Relaxed crystal structures

AgFe(SeO4)2 (C2/m), relaxed in r2SCAN+U:
{"group": "C2/m", "cell": {"a": 8.275, "b": 5.476, "c": 7.268, "beta": 88.72}, "sites": [["Ag", "2a", 0, 0, 0], ["Fe", "2c", 0, 0, 0.5], ["Se", "4i", 0.3614, 0, 0.2785], ["O", "4i", 0.2358, 0, 0.4581], ["O", "4i", 0.28, 0, 0.0791], ["O", "8j", 0.0206, 0.2546, 0.7022]]}

Li4Fe3GaO8 (R-3m), relaxed in r2SCAN+U:
{"group": "R-3m", "cell": {"a": 5.891, "c": 14.477}, "sites": [["Li", "3a", 0, 0, 0], ["Li", "9e", 0.5, 0, 0], ["Fe", "9d", 0.5, 0, 0.5], ["Ga", "3b", 0, 0, 0.5], ["O", "6c", 0, 0, 0.2437], ["O", "18h", 0.1643, 0.8357, 0.576]]}

Li4Fe3GaO8 (P-4m2), relaxed in r2SCAN+U:
{"group": "P-4m2", "cell": {"a": 4.041, "c": 8.708}, "sites": [["Ga", "1a", 0, 0, 0], ["Fe", "1c", 0.5, 0.5, 0.5], ["Fe", "2g", 0, 0.5, 0.2478], ["Li", "1b", 0.5, 0.5, 0], ["Li", "1d", 0, 0, 0.5], ["Li", "2g", 0, 0.5, 0.7592], ["O", "2e", 0, 0, 0.2248], ["O", "2f", 0.5, 0.5, 0.2673], ["O", "2g", 0, 0.5, 0.0155], ["O", "2g", 0, 0.5, 0.4798]]}

CdFe(SO4)2 (C2/m), relaxed in r2SCAN+U:
{"group": "C2/m", "cell": {"a": 8.109, "b": 5.299, "c": 6.904, "beta": 91.59}, "sites": [["Cd", "2a", 0, 0, 0], ["Fe", "2c", 0, 0, 0.5], ["S", "4i", 0.3549, 0, 0.7408], ["O", "4i", 0.2454, 0, 0.5687], ["O", "4i", 0.2685, 0, 0.9241], ["O", "8j", 0.0377, 0.2701, 0.2649]]}

RbFeIO6 (P312), relaxed in r2SCAN+U:
{"group": "P312", "cell": {"a": 5.123, "c": 6.359}, "sites": [["Rb", "1a", 0, 0, 0], ["Fe", "1d", "1/3", "2/3", 0.5], ["I", "1f", "2/3", "1/3", 0.5], ["O", "6l", 0.3892, 0.0101, 0.6689]]}

Li4Fe3GaO8 (R-3m), relaxed in r2SCAN:
{"group": "R-3m", "cell": {"a": 5.879, "c": 14.45}, "sites": [["Li", "3a", 0, 0, 0], ["Li", "9e", 0.5, 0, 0], ["Fe", "9d", 0.5, 0, 0.5], ["Ga", "3b", 0, 0, 0.5], ["O", "6c", 0, 0, 0.2437], ["O", "18h", 0.1645, 0.8355, 0.576]]}
